Relaxed structures from a DFT study of interstitial H in amorphous In-Ga-Zn oxide (In:Ga:Zn = 2:1:1)

They can include metastable forms and reference structures, such as a clean host or a free molecule. Learned potentials proposed many of the starting structures, and made any amorphous part.

A periodic cell (Ga18HIn36O99Zn18, charge +1), relaxed in HSE06:
172
Lattice="13.0108 0 0 0 13.0108 0 0 0 13.0108" pbc="T T T"
In 12.223 0.605 0.143
O 7.34 3.341 0.184
Zn 8.07 5.155 0.244
Zn 5.217 6.319 0.192
O 8.957 6.923 0.243
O 5.809 10.415 0.207
O 11.692 6.883 0.441
Zn 4.3 3.18 0.703
O 12.829 4.092 0.738
Zn 10.529 11.087 0.692
In 1.346 10.725 0.77
O 5.357 1.32 0.923
Ga 7.169 1.665 0.94
Ga 0.212 5.869 1.11
O 6.445 7.548 1.058
O 4.573 4.951 1.321
O 3.233 9.79 1.276
Zn 2.412 7.871 1.357
Zn 11.064 3.415 1.462
O 9.604 4.745 1.473
O 0.595 8.825 1.462
Zn 1.014 2.718 1.608
O 12.324 11.173 1.84
O 2.922 2.402 1.882
In 3.491 0.393 1.963
O 12.863 1.072 2.013
In 10.26 6.776 2.093
Zn 5.987 10.668 2.096
O 1.705 6.253 2.174
O 8.238 1.707 2.42
O 9.702 11.774 2.387
O 1.907 11.875 2.55
O 10.403 8.85 2.61
Zn 12.272 9.386 2.762
Ga 0.11 12.491 2.832
In 8.598 3.72 2.946
O 12.128 5.974 2.886
O 4.77 12.031 2.948
In 6.989 7.748 3.02
Ga 5.001 4.929 3.086
O 7.606 9.871 3.067
Zn 9.384 0.431 3.16
O 6.532 3.915 3.172
Ga 9.407 10.224 3.339
O 10.647 3.083 3.422
O 5.219 9.315 3.388
In 3.308 10.335 3.381
O 0.937 3.395 3.473
O 8.578 6.443 3.48
O 5.399 6.604 3.802
In 0.88 6.962 3.904
O 2.683 8.277 3.873
Ga 2.542 2.817 4.104
O 3.016 0.97 4.21
In 12.229 4.266 4.205
O 3.898 4.098 4.31
O 12.951 8.71 4.509
O 12.923 12.391 4.61
Ga 4.184 7.685 4.702
Ga 6.368 9.861 4.794
Zn 6.518 3.073 4.864
In 4.767 12.909 4.998
O 8.519 3.879 5.09
O 9.887 10.621 5.122
O 9.63 0.617 5.165
Ga 8.812 5.814 5.215
Zn 1.789 12.684 5.199
O 6.404 1.223 5.299
O 3.277 11.28 5.328
O 7.571 8.594 5.397
O 10.589 5.827 5.522
O 6.41 11.534 5.461
O 0.316 5.662 5.571
In 10.063 2.63 5.785
In 11.335 12.012 5.821
O 5.014 8.967 5.861
O 11.991 3.152 6.017
O 2.237 3.053 6.06
In 7.842 12.896 6.056
Ga 0.424 9.073 6.215
O 4.05 6.569 6.254
In 3.781 4.486 6.485
O 5.772 3.705 6.55
O 7.708 6.161 6.597
Ga 11.856 6.318 6.686
In 8.868 9.537 6.711
O 2.14 8.924 6.857
O 1.251 0.039 6.993
O 4.21 0.487 7.015
O 12.5 10.513 6.954
In 0.583 4.007 7.115
In 6.045 7.474 7.063
In 3.847 10.203 7.154
O 12.752 7.753 7.361
O 8.721 11.527 7.494
O 11.251 0.115 7.61
In 2.488 1.51 7.659
In 5.498 1.92 7.66
O 9.152 3.04 7.791
O 10.098 8.318 7.824
O 7.209 0.717 7.949
In 7.201 4.616 7.866
O 2.264 5.285 7.944
In 2.854 7.3 7.995
O 11.947 5.155 8.194
O 7.354 8.716 8.216
In 0.75 11.601 8.302
O 3.807 3.015 8.414
O 4.588 8.503 8.451
O 0.938 2.561 8.585
O 5.807 5.97 8.557
O 5.414 11.009 8.622
Ga 10.027 12.251 8.64
In 11.814 8.958 8.822
O 2.711 10.915 8.848
Zn 12.43 1.338 8.853
Zn 8.729 7.517 8.942
Ga 8.246 1.912 9.04
Zn 7.095 12.069 9.01
O 6.617 2.994 9.161
In 10.355 4.002 9.321
O 8.703 5.536 9.309
Ga 6.096 9.387 9.451
O 10.749 10.815 9.534
O 0.334 10.075 9.697
O 9.071 0.345 9.754
In 2.742 4.152 9.756
Zn 12.764 5.914 9.913
O 2.175 7.805 9.939
Ga 4.191 11.75 9.882
O 0.174 12.846 9.881
O 3.305 0.392 10.09
O 11.371 2.362 10.102
H 8.235 5.504 10.16
Zn 5.5 6.535 10.347
Ga 2.122 9.643 10.284
O 7.611 10.666 10.275
O 11.989 7.608 10.492
O 8.658 2.882 10.636
O 0.957 4.611 10.638
O 3.769 5.637 10.81
O 9.052 8.036 10.807
O 5.748 12.6 10.793
O 11.126 4.979 11.006
O 6.053 8.342 10.985
In 9.562 10.048 11.027
Zn 12.248 11.343 11.047
O 3.817 10.307 11.055
In 6.575 3.538 11.249
In 1.669 0.32 11.347
Ga 2.597 6.854 11.509
In 9.613 1.274 11.642
O 4.609 2.934 11.709
In 12.519 3.429 11.653
O 6.682 5.579 11.729
In 10.424 6.749 11.761
In 4.619 0.891 11.908
O 1.547 9.514 12.039
In 7.109 11.643 12.126
O 11.335 9.878 12.226
O 10.702 12.526 12.208
O 0.731 1.877 12.296
In 12.855 8.402 12.426
In 7.535 8.343 12.513
O 0.465 12.053 12.464
O 1.14 6.676 12.573
O 7.862 0.5 12.665
O 3.802 7.692 12.741
Ga 4.24 9.552 12.693
O 8.557 10.228 12.844
O 10.936 2.276 12.916
O 3.112 12.935 12.936

A periodic cell (Ga18HIn36O99Zn18, charge -1), relaxed in r2SCAN:
172
Lattice="13.0108 0 0 0 13.0108 0 0 0 13.0108" pbc="T T T"
In 12.204 0.516 0.242
O 7.388 3.312 0.211
O 5.882 10.392 0.172
Zn 5.191 6.305 0.273
O 8.884 6.844 0.36
Zn 7.983 5.117 0.473
O 11.638 6.858 0.498
Zn 10.424 10.974 0.617
Zn 4.295 3.21 0.725
O 12.7 4.069 0.745
In 1.4 10.684 0.729
Ga 7.139 1.622 0.842
O 5.333 1.345 0.936
Ga 0.168 5.829 1.054
O 6.352 7.653 1.091
O 3.3 9.787 1.26
Zn 10.868 3.447 1.36
O 4.77 4.888 1.46
O 0.617 8.777 1.484
Zn 0.934 2.709 1.585
Zn 2.455 7.892 1.579
O 9.437 4.665 1.774
O 12.391 11.152 1.751
O 2.862 2.475 1.866
In 3.453 0.443 1.962
O 12.87 1.013 2.108
In 10.192 6.808 2.142
Zn 6.07 10.767 2.062
O 1.597 6.21 2.192
O 9.839 11.888 2.355
O 8.073 1.452 2.467
O 10.426 8.955 2.476
O 1.968 11.851 2.488
Zn 12.298 9.412 2.752
Ga 0.184 12.393 2.841
O 4.792 12.077 2.872
O 11.951 5.853 2.961
In 6.953 7.886 3.042
Zn 10.039 0.629 3.108
O 7.68 10.032 3.079
H 7.448 1.182 3.161
O 10.568 2.545 3.163
Ga 5.115 4.887 3.251
Ga 9.496 10.335 3.331
O 0.819 3.464 3.443
In 8.615 3.551 3.38
O 5.322 9.408 3.381
In 3.399 10.389 3.351
O 6.579 3.797 3.542
O 8.578 6.686 3.513
O 2.702 8.288 3.736
O 5.392 6.641 3.805
In 0.665 6.832 3.907
Ga 2.435 2.859 4.076
O 2.825 0.994 4.15
In 11.957 4.038 4.156
O 3.832 4.11 4.331
O 12.917 8.661 4.521
O 0.044 12.047 4.591
Ga 4.14 7.694 4.687
Ga 6.428 9.976 4.841
In 4.808 0.129 4.931
Zn 6.12 2.483 4.922
O 9.722 4.469 4.983
O 10.033 0.35 5.115
O 10.06 10.45 5.118
O 8.056 1.997 5.203
Zn 1.831 12.623 5.198
Ga 8.876 6.148 5.262
O 3.386 11.353 5.293
O 7.569 8.64 5.421
O 6.498 11.707 5.408
O 12.914 5.64 5.578
O 5.011 8.993 5.818
In 11.437 11.962 5.855
In 8.058 12.961 5.931
In 9.99 2.428 6.011
O 11.957 2.965 5.979
O 2.118 3.116 6.023
O 10.124 7.185 6.136
O 3.964 6.568 6.218
Ga 0.406 9.075 6.221
O 7.37 5.923 6.259
In 3.769 4.456 6.522
O 5.689 3.467 6.593
In 9.115 9.284 6.661
Ga 11.665 6.458 6.777
O 2.143 8.949 6.796
O 1.128 0.032 6.928
In 5.994 7.401 7.003
O 4.078 0.47 7.056
In 0.423 4.064 7.075
In 3.858 10.24 7.119
O 12.507 10.489 7.053
O 12.764 7.78 7.438
O 8.789 11.482 7.42
O 11.223 0.201 7.633
In 2.333 1.564 7.558
O 7.134 0.66 7.822
In 7.15 4.555 7.83
In 5.326 1.823 7.922
O 9.069 2.92 7.852
O 2.146 5.316 7.905
In 2.81 7.313 7.992
O 11.794 5.175 8.17
O 7.312 8.519 8.215
O 3.659 3.037 8.426
O 4.549 8.489 8.414
In 0.779 11.651 8.358
O 0.812 2.607 8.542
O 5.646 5.861 8.516
O 9.951 8.726 8.482
O 5.412 10.97 8.577
Ga 10.021 12.262 8.618
Zn 7.171 11.888 8.715
Zn 12.337 1.376 8.842
O 2.737 10.931 8.847
In 11.927 9.002 8.934
O 8.65 5.443 9.04
Zn 8.648 7.324 9.023
Ga 8.119 1.817 9.05
O 6.523 2.908 9.241
In 10.135 4.03 9.396
Ga 6.078 9.298 9.411
O 10.852 10.996 9.631
O 8.956 0.265 9.744
In 2.61 4.203 9.738
O 0.392 10.149 9.793
Zn 12.629 5.863 9.927
O 2.154 7.826 9.946
Ga 4.225 11.757 9.873
O 0.197 12.951 9.883
O 3.332 0.416 10.089
O 11.248 2.338 10.122
O 7.577 10.573 10.143
Zn 5.468 6.466 10.338
Ga 2.162 9.66 10.323
O 11.945 7.562 10.544
O 8.59 2.829 10.648
O 0.812 4.551 10.618
O 3.676 5.644 10.803
In 9.54 9.876 10.783
O 5.75 12.608 10.766
O 8.891 7.897 10.914
O 5.93 8.324 11.002
O 11.041 4.937 11.076
O 3.818 10.333 11.09
Zn 12.188 11.403 11.096
In 6.612 3.626 11.268
In 1.671 0.37 11.357
In 9.639 1.225 11.571
Ga 2.555 6.893 11.55
In 12.426 3.357 11.661
O 4.633 2.976 11.758
In 10.334 6.699 11.827
In 4.632 0.919 11.889
O 6.524 5.624 11.882
In 7.149 11.608 11.994
O 1.582 9.398 12.067
O 11.29 9.807 12.163
O 10.717 12.503 12.223
O 0.692 1.869 12.402
O 0.496 12.029 12.432
O 1.046 6.582 12.518
In 7.482 8.325 12.527
In 12.821 8.374 12.456
O 7.874 0.468 12.625
Ga 4.314 9.481 12.69
O 8.612 10.216 12.7
O 3.758 7.636 12.823
O 10.893 2.203 12.931
O 3.104 12.982 12.929

A periodic cell (Ga18HIn36O99Zn18, charge -1), relaxed in HSE06:
172
Lattice="13.0108 0 0 0 13.0108 0 0 0 13.0108" pbc="T T T"
In 12.211 0.545 0.215
O 7.396 3.278 0.202
O 5.865 10.408 0.19
Zn 5.189 6.314 0.284
O 8.918 6.832 0.327
Zn 7.971 5.113 0.442
O 11.662 6.858 0.505
Zn 10.457 10.998 0.636
Zn 4.308 3.2 0.735
O 12.708 4.072 0.722
In 1.394 10.7 0.738
Ga 7.136 1.597 0.838
O 5.334 1.325 0.943
Ga 0.197 5.828 0.977
O 6.405 7.626 1.079
Zn 10.852 3.454 1.33
O 3.284 9.82 1.266
O 4.767 4.888 1.462
O 0.613 8.801 1.458
Zn 0.931 2.716 1.595
Zn 2.433 7.935 1.66
O 9.407 4.658 1.751
O 12.394 11.154 1.776
O 2.859 2.472 1.872
In 3.445 0.446 1.978
O 12.875 1.017 2.074
In 10.171 6.797 2.131
Zn 6.082 10.781 2.077
O 1.524 6.239 2.208
O 9.841 11.874 2.373
O 8.039 1.441 2.482
O 10.439 8.928 2.5
O 1.963 11.859 2.501
Zn 12.309 9.403 2.753
Ga 0.185 12.413 2.836
O 4.784 12.086 2.879
O 11.848 5.799 3.01
In 6.945 7.896 3.033
Zn 9.984 0.616 3.146
O 10.541 2.542 3.136
O 7.696 10.017 3.083
H 7.403 1.192 3.169
In 8.595 3.554 3.347
Ga 5.114 4.896 3.252
Ga 9.506 10.316 3.334
O 5.345 9.424 3.388
In 3.42 10.412 3.361
O 0.807 3.466 3.454
O 6.576 3.81 3.547
O 8.559 6.693 3.501
O 2.752 8.347 3.716
O 5.385 6.655 3.786
In 0.531 6.751 3.906
Ga 2.433 2.865 4.072
In 11.924 3.98 4.144
O 2.818 1.007 4.155
O 3.823 4.124 4.325
O 12.954 8.627 4.514
O 0.029 12.119 4.591
Ga 4.148 7.71 4.687
Ga 6.442 9.981 4.849
In 4.812 0.145 4.943
Zn 6.114 2.498 4.93
O 9.658 4.441 4.967
O 10.084 10.443 5.117
O 10.016 0.348 5.15
O 8.039 1.975 5.215
Ga 8.856 6.137 5.244
Zn 1.835 12.625 5.202
O 3.402 11.361 5.31
O 7.581 8.656 5.434
O 6.513 11.712 5.394
O 12.89 5.613 5.594
O 5.024 8.998 5.822
In 11.44 11.96 5.853
In 9.944 2.449 6.002
O 11.91 2.968 5.973
O 2.114 3.141 6.021
In 8.042 12.965 5.954
O 10.127 7.154 6.095
O 3.98 6.576 6.211
Ga 0.423 9.051 6.219
O 7.367 5.939 6.27
In 3.758 4.474 6.503
O 5.672 3.5 6.604
In 9.14 9.274 6.634
Ga 11.649 6.453 6.784
O 2.156 8.932 6.798
O 1.17 0.027 6.946
In 6.004 7.416 7.009
O 12.545 10.487 7.024
O 4.081 0.517 7.069
In 0.4 4.052 7.06
In 3.861 10.232 7.124
O 12.751 7.778 7.431
O 8.783 11.486 7.42
In 2.334 1.589 7.539
O 11.263 0.125 7.653
O 7.119 0.667 7.843
In 7.135 4.583 7.84
In 5.325 1.861 7.921
O 9.084 2.909 7.859
O 2.16 5.335 7.894
In 2.838 7.319 7.988
O 11.791 5.173 8.166
O 7.318 8.517 8.222
O 3.641 3.044 8.444
O 4.56 8.497 8.406
O 9.984 8.691 8.412
In 0.782 11.648 8.351
O 0.789 2.599 8.497
O 5.652 5.886 8.521
O 5.413 10.964 8.595
Ga 10.021 12.234 8.621
Zn 7.173 11.883 8.72
Zn 12.338 1.357 8.846
O 2.739 10.923 8.848
In 11.925 8.997 8.929
Ga 8.123 1.816 9.043
O 8.659 5.441 9.024
Zn 8.666 7.333 9.022
O 6.533 2.93 9.232
In 10.125 4.027 9.4
Ga 6.095 9.295 9.412
O 10.833 10.96 9.641
O 8.98 0.272 9.732
In 2.615 4.248 9.721
O 0.39 10.14 9.771
Zn 12.627 5.859 9.911
O 2.19 7.835 9.943
Ga 4.229 11.745 9.889
O 0.208 12.93 9.887
O 3.331 0.385 10.133
O 11.249 2.353 10.104
O 7.592 10.581 10.159
Ga 2.164 9.663 10.314
Zn 5.487 6.457 10.351
O 11.964 7.569 10.547
O 8.582 2.806 10.648
O 0.814 4.54 10.594
O 3.682 5.647 10.818
In 9.545 9.895 10.835
O 5.741 12.594 10.802
O 8.943 7.912 10.907
O 5.98 8.306 10.989
O 11.041 4.942 11.065
O 3.825 10.317 11.092
Zn 12.198 11.397 11.09
In 6.611 3.593 11.275
In 1.669 0.356 11.365
In 9.627 1.212 11.572
In 12.427 3.354 11.631
Ga 2.588 6.925 11.553
O 4.66 2.94 11.772
In 10.372 6.708 11.823
In 4.617 0.895 11.912
O 6.531 5.586 11.891
In 7.136 11.588 12.006
O 1.573 9.43 12.056
O 11.299 9.813 12.182
O 10.726 12.514 12.228
O 0.681 1.869 12.358
O 0.489 12.037 12.446
O 1.065 6.598 12.487
In 7.508 8.302 12.512
In 12.837 8.39 12.453
O 7.885 0.434 12.64
Ga 4.293 9.511 12.716
O 8.593 10.198 12.713
O 3.772 7.661 12.831
O 10.892 2.211 12.899
O 3.084 12.998 12.954

A periodic cell (Ga18HIn36O99Zn18, charge -1), relaxed in r2SCAN:
172
Lattice="13.0108 0 0 0 13.0108 0 0 0 13.0108" pbc="T T T"
O 7.305 3.382 0.13
In 12.23 0.587 0.189
Zn 5.207 6.338 0.215
O 5.792 10.475 0.205
Zn 8.043 5.169 0.259
O 8.928 6.928 0.259
O 11.667 6.845 0.417
Zn 4.314 3.231 0.641
Zn 10.527 11.062 0.655
O 5.377 1.372 0.845
O 12.851 4.077 0.765
In 1.329 10.697 0.777
Ga 7.2 1.698 0.872
Ga 0.219 5.866 1.105
O 6.404 7.604 1.107
O 4.548 4.972 1.344
O 3.233 9.809 1.278
O 9.617 4.724 1.433
Zn 2.452 7.878 1.423
Zn 11.094 3.387 1.497
O 0.591 8.775 1.479
Zn 1.054 2.738 1.635
O 2.945 2.408 1.757
O 12.379 11.162 1.843
In 3.511 0.419 1.911
O 12.909 1.092 2.045
In 10.264 6.75 2.082
Zn 6.026 10.703 2.097
O 1.732 6.23 2.164
O 8.307 1.73 2.322
O 9.787 11.723 2.321
O 1.939 11.911 2.517
O 10.413 8.822 2.585
Zn 12.268 9.383 2.766
Ga 0.139 12.497 2.849
O 12.152 5.986 2.887
O 4.793 12.083 2.946
In 8.636 3.713 2.954
O 7.618 9.878 3.028
Ga 4.994 4.912 3.106
In 7.01 7.765 3.074
Zn 8.989 0.2 3.194
O 6.547 3.916 3.163
Ga 9.419 10.212 3.309
O 10.694 3.152 3.44
O 5.217 9.38 3.385
In 3.309 10.372 3.373
O 0.983 3.414 3.503
O 8.595 6.401 3.485
O 5.386 6.604 3.808
O 2.687 8.269 3.817
In 0.885 6.959 3.9
H 7.791 12.382 4.005
O 2.985 0.998 4.211
Ga 2.527 2.836 4.257
In 12.262 4.29 4.257
O 3.928 4.078 4.366
O 12.951 8.717 4.505
O 12.953 12.361 4.625
Ga 4.146 7.651 4.711
Ga 6.309 9.895 4.832
Zn 6.532 3.129 4.884
In 4.714 12.923 5.02
O 8.546 3.846 5.103
O 9.932 10.536 5.092
O 9.759 0.598 5.226
Ga 8.832 5.775 5.229
Zn 1.771 12.745 5.243
O 7.543 8.613 5.344
O 3.21 11.295 5.317
O 6.305 1.288 5.371
O 0.355 5.679 5.595
O 10.616 5.809 5.551
O 6.182 11.464 5.724
In 10.121 2.586 5.818
In 11.29 12.044 5.781
O 4.975 8.921 5.851
In 7.822 12.833 5.885
O 12.06 3.141 6.058
O 2.266 3.033 6.159
Ga 0.429 9.088 6.209
O 3.997 6.551 6.262
O 7.641 6.161 6.521
O 5.839 3.764 6.579
In 3.823 4.467 6.601
Ga 11.884 6.31 6.728
In 8.891 9.47 6.69
O 2.155 8.943 6.835
O 12.463 10.5 6.939
O 1.244 0.086 7.028
O 4.203 0.428 7.079
In 6.011 7.438 7.07
In 3.87 10.239 7.136
In 0.624 3.984 7.218
O 12.809 7.75 7.376
O 8.736 11.483 7.432
In 5.562 1.894 7.562
O 11.326 0.062 7.657
O 9.212 2.932 7.775
O 10.112 8.233 7.803
O 7.265 0.665 7.862
In 2.54 1.433 7.884
In 7.296 4.645 7.937
O 2.294 5.267 8.04
In 2.821 7.307 8.008
O 12.025 5.155 8.23
O 7.374 8.654 8.216
In 0.685 11.611 8.281
O 3.875 3.017 8.44
O 4.587 8.496 8.459
O 5.769 5.93 8.58
O 5.403 10.991 8.615
Ga 10.021 12.22 8.601
O 0.95 2.521 8.698
In 11.804 8.932 8.817
O 2.69 10.939 8.835
Zn 12.403 1.337 8.871
Zn 8.737 7.354 8.924
Zn 7.116 12.01 8.858
Ga 8.262 1.855 9.008
O 6.634 2.928 9.137
O 8.794 5.466 9.182
In 10.305 4.035 9.341
Ga 6.119 9.376 9.437
O 10.736 10.78 9.51
O 9.075 0.29 9.744
O 0.312 10.082 9.703
In 2.864 4.124 9.88
O 2.15 7.831 9.95
Ga 4.182 11.772 9.854
O 0.156 12.839 9.903
O 3.264 0.441 9.992
Zn 12.814 5.893 9.969
O 11.342 2.349 10.125
O 7.585 10.668 10.214
Ga 2.099 9.675 10.286
Zn 5.53 6.571 10.356
O 11.971 7.585 10.491
O 8.662 2.854 10.618
O 1.017 4.586 10.678
O 5.717 12.635 10.739
O 9.006 8.018 10.79
O 3.799 5.709 10.856
O 11.189 4.958 11.035
O 5.999 8.393 11.013
In 9.532 10.021 10.992
Zn 12.223 11.356 11.049
O 3.774 10.359 11.066
In 6.63 3.64 11.163
In 1.668 0.31 11.342
Ga 2.591 6.899 11.531
In 9.669 1.277 11.598
O 4.568 3.037 11.605
In 12.543 3.408 11.664
In 10.359 6.694 11.723
In 4.631 0.98 11.833
O 6.583 5.65 11.834
O 1.526 9.486 12.043
In 7.089 11.672 12.066
O 11.315 9.873 12.225
O 10.734 12.513 12.178
O 0.745 1.858 12.321
In 12.82 8.375 12.424
O 1.111 6.65 12.548
In 7.506 8.339 12.528
O 0.469 12.037 12.468
O 7.882 0.513 12.613
Ga 4.245 9.579 12.689
O 3.785 7.723 12.78
O 8.529 10.245 12.809
O 10.954 2.266 12.943
O 3.162 12.941 12.858

A periodic cell (Ga18HIn36O99Zn18, charge -1), relaxed in HSE06:
172
Lattice="13.0108 0 0 0 13.0108 0 0 0 13.0108" pbc="T T T"
O 7.342 3.342 0.131
In 12.243 0.619 0.164
Zn 5.203 6.338 0.231
O 8.938 6.901 0.24
O 5.758 10.507 0.219
Zn 8.043 5.146 0.266
O 11.667 6.85 0.416
Zn 4.342 3.207 0.657
O 12.858 4.083 0.749
Zn 10.555 11.081 0.665
In 1.314 10.703 0.784
O 5.394 1.328 0.872
Ga 7.208 1.664 0.874
Ga 0.209 5.87 1.107
O 6.423 7.601 1.092
O 3.208 9.802 1.284
O 4.577 4.953 1.357
Zn 2.409 7.875 1.371
Zn 11.087 3.408 1.466
O 9.598 4.73 1.469
O 0.568 8.791 1.465
Zn 1.065 2.743 1.638
O 2.956 2.387 1.762
In 3.513 0.406 1.923
O 12.381 11.17 1.861
O 12.924 1.088 2.017
In 10.255 6.752 2.087
Zn 6.018 10.705 2.11
O 1.711 6.245 2.172
O 8.303 1.7 2.331
O 9.772 11.7 2.325
O 1.938 11.903 2.524
O 10.409 8.813 2.599
Zn 12.259 9.385 2.774
Ga 0.145 12.51 2.846
O 12.141 5.982 2.879
In 8.651 3.665 2.96
O 7.612 9.861 3.039
O 4.776 12.079 2.967
Ga 5.018 4.912 3.116
In 6.996 7.772 3.059
Zn 9.013 0.188 3.218
O 6.576 3.931 3.189
Ga 9.412 10.199 3.322
O 10.714 3.14 3.413
O 5.212 9.386 3.4
In 3.304 10.365 3.384
O 0.997 3.413 3.504
O 8.588 6.452 3.487
O 5.379 6.619 3.791
O 2.682 8.278 3.849
In 0.88 6.969 3.897
H 7.812 12.348 4.042
O 2.992 0.998 4.226
In 12.269 4.28 4.224
Ga 2.542 2.833 4.251
O 3.941 4.074 4.362
O 12.964 8.719 4.506
O 12.944 12.407 4.622
Ga 4.147 7.653 4.714
Ga 6.303 9.9 4.847
Zn 6.547 3.123 4.901
In 4.713 12.925 5.035
O 8.575 3.843 5.093
O 9.951 10.541 5.099
O 9.76 0.606 5.247
Ga 8.818 5.783 5.213
O 3.214 11.289 5.33
Zn 1.77 12.741 5.255
O 6.311 1.28 5.373
O 7.547 8.648 5.377
O 10.592 5.847 5.549
O 0.341 5.68 5.566
O 6.178 11.476 5.723
In 10.127 2.585 5.827
In 11.301 12.046 5.784
O 4.973 8.918 5.858
In 7.816 12.842 5.896
O 12.052 3.164 6.027
O 2.271 3.054 6.15
Ga 0.427 9.084 6.215
O 4.011 6.547 6.26
O 7.594 6.138 6.48
O 5.826 3.757 6.588
In 3.824 4.473 6.579
Ga 11.884 6.303 6.702
In 8.892 9.496 6.698
O 2.147 8.925 6.848
O 12.497 10.518 6.929
O 1.27 0.085 7.05
O 4.207 0.473 7.076
In 6.02 7.451 7.067
In 3.856 10.22 7.143
In 0.616 3.984 7.179
O 12.764 7.76 7.362
O 8.734 11.497 7.435
In 5.564 1.909 7.581
O 11.336 0.042 7.657
O 9.244 2.906 7.775
O 10.098 8.297 7.834
O 7.254 0.67 7.877
In 2.546 1.45 7.879
In 7.268 4.668 7.939
O 2.28 5.288 8
In 2.845 7.309 8.006
O 12.027 5.149 8.198
O 7.368 8.649 8.22
In 0.696 11.613 8.289
O 3.862 3.034 8.45
O 4.584 8.499 8.451
O 5.769 5.956 8.577
O 5.392 10.981 8.626
Ga 10.025 12.22 8.605
O 0.959 2.547 8.668
In 11.804 8.941 8.824
O 2.687 10.924 8.838
Zn 12.419 1.339 8.882
Zn 8.744 7.364 8.927
Zn 7.105 12.003 8.854
Ga 8.272 1.857 8.999
O 6.651 2.95 9.13
O 8.805 5.463 9.121
In 10.296 4.034 9.328
Ga 6.12 9.367 9.436
O 10.732 10.787 9.528
O 9.094 0.303 9.739
O 0.309 10.082 9.693
In 2.795 4.162 9.811
Zn 12.778 5.897 9.929
O 2.162 7.828 9.945
Ga 4.175 11.757 9.866
O 0.172 12.839 9.905
O 3.263 0.421 10.011
O 11.356 2.379 10.104
O 7.589 10.668 10.211
Ga 2.091 9.666 10.288
Zn 5.523 6.542 10.369
O 11.974 7.596 10.495
O 8.661 2.837 10.616
O 0.992 4.614 10.67
O 3.77 5.681 10.838
O 9.028 8.011 10.793
O 5.704 12.609 10.763
O 11.169 4.968 11.015
O 6.023 8.372 11.001
In 9.529 10.013 10.993
O 3.763 10.347 11.074
Zn 12.226 11.36 11.055
In 6.641 3.604 11.18
In 1.675 0.308 11.35
Ga 2.59 6.891 11.52
In 9.652 1.267 11.605
In 12.533 3.422 11.644
O 4.641 2.982 11.652
In 10.376 6.699 11.727
O 6.574 5.611 11.838
In 4.64 0.945 11.865
O 1.502 9.504 12.041
In 7.08 11.642 12.065
O 11.308 9.879 12.225
O 10.745 12.534 12.197
O 0.734 1.868 12.273
In 12.815 8.383 12.425
In 7.521 8.303 12.507
O 0.472 12.051 12.479
O 7.884 0.478 12.613
O 1.131 6.681 12.575
Ga 4.229 9.589 12.704
O 3.788 7.724 12.762
O 8.499 10.207 12.784
O 10.951 2.277 12.915
O 3.152 12.951 12.875
